Relaxed structures: Pm-3m TbMg(100) on P-6m2 WC(10-11)

6 cells of TbMg(100) on 8 of WC(10-11), with [010] along [10-1-2]; the film is strained by +2.2% and +0.0% in the plane and −1.2% along its normal. The learned potential PET-MAD placed the film on the substrate, for up to three pairs of terminations. DFT then relaxed up to 6 Å on each side of the interface, with the rest of the substrate held and the rest of the film rigid, and the same atoms of each slab alone.

The interface (56 C, 24 Mg, 24 Tb and 56 W atoms), relaxed in r2SCAN+rVV10:
160
Lattice="0 7.5774 0 -11.6196 0 0 0 0 40.32" pbc="T T F"
C -8.717 2.945 6.732
C -5.812 2.945 6.732
C -2.908 2.945 6.732
C -0.003 2.945 6.732
C -10.17 6.734 6.732
C -7.265 6.734 6.732
C -4.36 6.734 6.732
C -1.455 6.734 6.732
W -10.165 1.397 7.018
W -7.26 1.397 7.018
W -4.355 1.397 7.018
W -1.45 1.397 7.018
W -11.618 5.185 7.018
W -8.713 5.185 7.018
W -5.808 5.185 7.018
W -2.903 5.185 7.018
C -8.715 0.858 8.575
C -5.81 0.858 8.575
C -2.905 0.858 8.575
C 0 0.858 8.575
C -10.168 4.646 8.575
C -7.263 4.646 8.575
C -4.358 4.646 8.575
C -1.453 4.646 8.575
W -8.716 3.023 8.867
W -5.811 3.023 8.867
W -2.906 3.023 8.867
W -0.001 3.023 8.867
W -10.168 6.812 8.867
W -7.263 6.812 8.867
W -4.358 6.812 8.867
W -1.453 6.812 8.867
C -10.169 2.512 10.47
C -7.264 2.512 10.47
C -4.359 2.512 10.47
C -1.454 2.512 10.47
C -8.716 6.301 10.47
C -5.811 6.301 10.47
C -2.906 6.301 10.47
C -0.001 6.301 10.47
W -8.715 0.901 10.774
W -5.81 0.901 10.774
W -2.905 0.901 10.774
W 0 0.901 10.774
W -10.167 4.69 10.774
W -7.262 4.69 10.774
W -4.357 4.69 10.774
W -1.452 4.69 10.774
C -10.167 0.393 12.353
C -7.262 0.393 12.353
C -4.357 0.393 12.353
C -1.453 0.393 12.353
C -8.715 4.182 12.353
C -5.81 4.182 12.353
C -2.905 4.182 12.353
C 0 4.182 12.353
W -10.167 2.566 12.666
W -7.262 2.566 12.666
W -4.357 2.566 12.666
W -1.453 2.566 12.666
W -8.715 6.355 12.666
W -5.81 6.355 12.666
W -2.905 6.355 12.666
W 0 6.355 12.666
C -8.713 2.062 14.247
C -5.811 2.063 14.247
C -2.904 2.057 14.235
C 0 2.057 14.235
C -10.17 5.848 14.24
C -7.262 5.844 14.232
C -4.354 5.848 14.24
C -1.452 5.852 14.254
W -10.168 0.448 14.54
W -7.262 0.447 14.534
W -4.356 0.448 14.54
W -1.452 0.445 14.546
W -8.715 4.235 14.542
W -5.809 4.235 14.542
W -2.903 4.237 14.54
W -0.002 4.237 14.54
C -10.16 3.725 16.109
C -4.364 3.725 16.11
C -1.452 3.726 16.09
C -8.719 7.512 16.083
C -5.805 7.512 16.083
C -2.897 7.521 16.143
C -0.007 7.521 16.144
C -7.262 3.735 16.155
W -11.613 2.099 16.419
W -2.912 2.099 16.42
W -10.182 5.901 16.437
W -7.262 5.881 16.408
W -4.343 5.901 16.436
W -8.7 2.128 16.458
W -5.824 2.128 16.459
W -1.452 5.927 16.483
C -10.125 1.608 18.011
C -4.399 1.61 18.012
C -1.453 1.588 18.031
C -8.747 5.375 18.011
C -5.778 5.375 18.012
C -2.902 5.448 18.107
C -0.001 5.449 18.111
C -7.263 1.677 18.172
W -1.451 3.734 18.178
W -10.28 3.773 18.214
W -4.244 3.774 18.217
W -8.634 7.529 18.168
W -5.889 7.529 18.168
W -11.517 0.05 18.289
W -3.009 0.049 18.288
W -7.264 3.859 18.304
Tb -9.091 1.867 20.293
Tb -5.441 1.868 20.292
Tb -1.458 5.704 20.282
Tb -9.322 5.596 20.402
Tb -5.221 5.594 20.407
Tb -1.458 1.744 20.502
Mg -11.162 3.686 22.303
Mg -3.373 3.687 22.302
Mg -7.269 3.764 22.27
Mg -11.114 7.525 22.297
Mg -7.269 7.455 22.288
Mg -3.421 7.524 22.296
Tb -9.188 1.827 24.148
Tb -5.348 1.828 24.147
Tb -1.458 5.62 24.13
Tb -1.458 1.813 24.197
Tb -9.215 5.604 24.177
Tb -5.321 5.604 24.177
Mg -11.141 3.714 26.026
Mg -7.268 3.714 26.026
Mg -3.395 3.714 26.026
Mg -11.141 7.503 26.026
Mg -7.268 7.503 26.026
Mg -3.395 7.503 26.026
Tb -9.205 1.82 27.897
Tb -5.331 1.82 27.897
Tb -1.458 1.82 27.897
Tb -9.205 5.608 27.897
Tb -5.331 5.608 27.897
Tb -1.458 5.608 27.897
Mg -11.14 3.714 29.75
Mg -7.267 3.714 29.75
Mg -3.394 3.714 29.75
Mg -11.14 7.502 29.75
Mg -7.267 7.502 29.75
Mg -3.394 7.502 29.75
Tb -9.207 1.819 31.642
Tb -5.334 1.819 31.642
Tb -1.461 1.819 31.642
Tb -9.207 5.608 31.642
Tb -5.334 5.608 31.642
Tb -1.461 5.608 31.642
Mg -11.142 3.713 33.563
Mg -7.269 3.713 33.563
Mg -3.395 3.713 33.563
Mg -11.142 7.502 33.563
Mg -7.269 7.502 33.563
Mg -3.395 7.502 33.563

The strained slab of Pm-3m TbMg(100) alone (24 Mg and 24 Tb atoms), relaxed in r2SCAN+rVV10:
48
Lattice="0 7.5774 0 -11.6196 0 0 0 0 26.88" pbc="T T F"
Tb -9.202 1.882 6.929
Tb -5.329 1.882 6.929
Tb -1.456 1.882 6.929
Tb -9.202 5.671 6.929
Tb -5.329 5.671 6.929
Tb -1.456 5.671 6.929
Mg -11.138 3.776 8.718
Mg -7.265 3.776 8.718
Mg -3.392 3.776 8.718
Mg -11.138 7.564 8.718
Mg -7.265 7.564 8.718
Mg -3.392 7.564 8.718
Tb -9.201 1.881 10.569
Tb -5.328 1.881 10.569
Tb -1.455 1.881 10.569
Tb -9.201 5.67 10.569
Tb -5.328 5.67 10.569
Tb -1.455 5.67 10.569
Mg -11.137 3.775 12.452
Mg -7.264 3.775 12.452
Mg -3.391 3.775 12.452
Mg -11.137 7.564 12.452
Mg -7.264 7.564 12.452
Mg -3.391 7.564 12.452
Tb -9.201 1.881 14.323
Tb -5.327 1.881 14.323
Tb -1.454 1.881 14.323
Tb -9.201 5.669 14.323
Tb -5.327 5.669 14.323
Tb -1.454 5.669 14.323
Mg -11.136 3.775 16.176
Mg -7.263 3.775 16.176
Mg -3.39 3.775 16.176
Mg -11.136 7.563 16.176
Mg -7.263 7.563 16.176
Mg -3.39 7.563 16.176
Tb -9.203 1.88 18.068
Tb -5.33 1.88 18.068
Tb -1.457 1.88 18.068
Tb -9.203 5.669 18.068
Tb -5.33 5.669 18.068
Tb -1.457 5.669 18.068
Mg -11.138 3.774 19.99
Mg -7.265 3.774 19.99
Mg -3.391 3.774 19.99
Mg -11.138 7.563 19.99
Mg -7.265 7.563 19.99
Mg -3.391 7.563 19.99

The interface (56 C, 24 Mg, 24 Tb and 56 W atoms), relaxed in r2SCAN+rVV10:
160
Lattice="0 7.5774 0 -11.6196 0 0 0 0 40.32" pbc="T T F"
C -8.717 2.945 7.077
C -5.812 2.945 7.077
C -2.908 2.945 7.077
C -0.003 2.945 7.077
C -10.17 6.734 7.077
C -7.265 6.734 7.077
C -4.36 6.734 7.077
C -1.455 6.734 7.077
W -10.165 1.397 7.363
W -7.26 1.397 7.363
W -4.355 1.397 7.363
W -1.45 1.397 7.363
W -11.618 5.185 7.363
W -8.713 5.185 7.363
W -5.808 5.185 7.363
W -2.903 5.185 7.363
C -8.715 0.858 8.919
C -5.81 0.858 8.919
C -2.905 0.858 8.919
C 0 0.858 8.919
C -10.168 4.646 8.919
C -7.263 4.646 8.919
C -4.358 4.646 8.919
C -1.453 4.646 8.919
W -8.716 3.023 9.212
W -5.811 3.023 9.212
W -2.906 3.023 9.212
W -0.001 3.023 9.212
W -10.168 6.812 9.212
W -7.263 6.812 9.212
W -4.358 6.812 9.212
W -1.453 6.812 9.212
C -10.169 2.512 10.815
C -7.264 2.512 10.815
C -4.359 2.512 10.815
C -1.454 2.512 10.815
C -8.716 6.301 10.815
C -5.811 6.301 10.815
C -2.906 6.301 10.815
C -0.001 6.301 10.815
W -8.715 0.901 11.119
W -5.81 0.901 11.119
W -2.905 0.901 11.119
W 0 0.901 11.119
W -10.167 4.69 11.119
W -7.262 4.69 11.119
W -4.357 4.69 11.119
W -1.452 4.69 11.119
C -10.167 0.393 12.698
C -7.262 0.393 12.698
C -4.357 0.393 12.698
C -1.453 0.393 12.698
C -8.715 4.182 12.698
C -5.81 4.182 12.698
C -2.905 4.182 12.698
C 0 4.182 12.698
W -10.167 2.566 13.011
W -7.262 2.566 13.011
W -4.357 2.566 13.011
W -1.453 2.566 13.011
W -8.715 6.355 13.011
W -5.81 6.355 13.011
W -2.905 6.355 13.011
W 0 6.355 13.011
C -8.714 2.061 14.59
C -5.81 2.061 14.59
C -2.905 2.056 14.584
C 0 2.057 14.584
C -10.167 5.848 14.585
C -7.262 5.843 14.582
C -4.358 5.848 14.585
C -1.452 5.851 14.584
W -10.164 0.447 14.884
W -7.262 0.446 14.882
W -4.361 0.447 14.884
W -1.452 0.45 14.886
W -8.715 4.236 14.886
W -5.809 4.236 14.886
W -2.904 4.233 14.88
W -0.001 4.233 14.88
C -1.452 3.727 16.445
C -10.172 3.73 16.471
C -7.262 3.732 16.486
C -4.352 3.73 16.471
C -11.614 7.522 16.483
C -8.712 7.517 16.456
C -5.813 7.517 16.456
C -2.911 7.522 16.483
W -11.61 2.103 16.774
W -8.707 2.117 16.792
W -5.818 2.117 16.791
W -2.914 2.103 16.774
W -10.178 5.898 16.776
W -7.262 5.89 16.767
W -4.346 5.898 16.776
W -1.452 5.912 16.781
C -1.453 1.585 18.324
C -8.742 5.385 18.325
C -5.781 5.386 18.325
C -10.12 1.626 18.351
C -7.263 1.629 18.397
C -4.405 1.625 18.35
C -2.858 5.43 18.356
C -0.046 5.43 18.356
W -11.569 0.024 18.618
W -2.957 0.024 18.618
W -1.452 3.748 18.55
W -10.234 3.804 18.594
W -7.261 3.825 18.622
W -4.29 3.804 18.593
W -8.698 7.54 18.572
W -5.828 7.541 18.572
Mg -8.993 2.035 20.396
Mg -5.516 2.033 20.401
Mg -1.455 5.806 20.355
Mg -1.454 1.78 20.543
Mg -8.934 5.546 20.546
Mg -5.579 5.548 20.547
Tb -10.962 7.524 22.145
Tb -11.167 3.754 22.188
Tb -3.352 3.754 22.197
Tb -3.555 7.524 22.154
Tb -7.259 0 22.313
Tb -7.258 3.723 22.483
Mg -1.447 1.787 23.974
Mg -1.447 5.705 23.98
Mg -9.255 1.854 24.1
Mg -5.265 1.854 24.103
Mg -9.228 5.641 24.086
Mg -5.293 5.641 24.089
Tb -11.132 3.744 25.935
Tb -7.259 3.744 25.935
Tb -3.386 3.744 25.935
Tb -11.132 7.533 25.935
Tb -7.259 7.533 25.935
Tb -3.386 7.533 25.935
Mg -9.196 1.849 27.806
Mg -5.322 1.849 27.806
Mg -1.449 1.849 27.806
Mg -9.196 5.638 27.806
Mg -5.322 5.638 27.806
Mg -1.449 5.638 27.806
Tb -11.136 3.747 29.684
Tb -7.263 3.747 29.684
Tb -3.389 3.747 29.684
Tb -11.136 7.535 29.684
Tb -7.263 7.535 29.684
Tb -3.389 7.535 29.684
Mg -9.196 1.852 31.56
Mg -5.323 1.852 31.56
Mg -1.45 1.852 31.56
Mg -9.196 5.641 31.56
Mg -5.323 5.641 31.56
Mg -1.45 5.641 31.56
Tb -11.135 3.746 33.367
Tb -7.262 3.746 33.367
Tb -3.389 3.746 33.367
Tb -11.135 7.534 33.367
Tb -7.262 7.534 33.367
Tb -3.389 7.534 33.367

The strained slab of Pm-3m TbMg(100) alone (24 Mg and 24 Tb atoms), relaxed in r2SCAN+rVV10:
48
Lattice="0 7.5774 0 -11.6196 0 0 0 0 26.88" pbc="T T F"
Mg -9.195 1.825 6.852
Mg -5.322 1.825 6.852
Mg -1.449 1.825 6.852
Mg -9.195 5.614 6.852
Mg -5.322 5.614 6.852
Mg -1.449 5.614 6.852
Tb -11.132 3.719 8.822
Tb -7.259 3.719 8.822
Tb -3.386 3.719 8.822
Tb -11.132 7.508 8.822
Tb -7.259 7.508 8.822
Tb -3.386 7.508 8.822
Mg -9.195 1.825 10.695
Mg -5.322 1.825 10.695
Mg -1.449 1.825 10.695
Mg -9.195 5.614 10.695
Mg -5.322 5.614 10.695
Mg -1.449 5.614 10.695
Tb -11.132 3.719 12.557
Tb -7.259 3.719 12.557
Tb -3.386 3.719 12.557
Tb -11.132 7.508 12.557
Tb -7.259 7.508 12.557
Tb -3.386 7.508 12.557
Mg -9.195 1.825 14.428
Mg -5.322 1.825 14.428
Mg -1.449 1.825 14.428
Mg -9.195 5.614 14.428
Mg -5.322 5.614 14.428
Mg -1.449 5.614 14.428
Tb -11.135 3.722 16.306
Tb -7.262 3.722 16.306
Tb -3.389 3.722 16.306
Tb -11.135 7.511 16.306
Tb -7.262 7.511 16.306
Tb -3.389 7.511 16.306
Mg -9.196 1.828 18.182
Mg -5.323 1.828 18.182
Mg -1.449 1.828 18.182
Mg -9.196 5.616 18.182
Mg -5.323 5.616 18.182
Mg -1.449 5.616 18.182
Tb -11.135 3.721 19.989
Tb -7.262 3.721 19.989
Tb -3.389 3.721 19.989
Tb -11.135 7.51 19.989
Tb -7.262 7.51 19.989
Tb -3.389 7.51 19.989
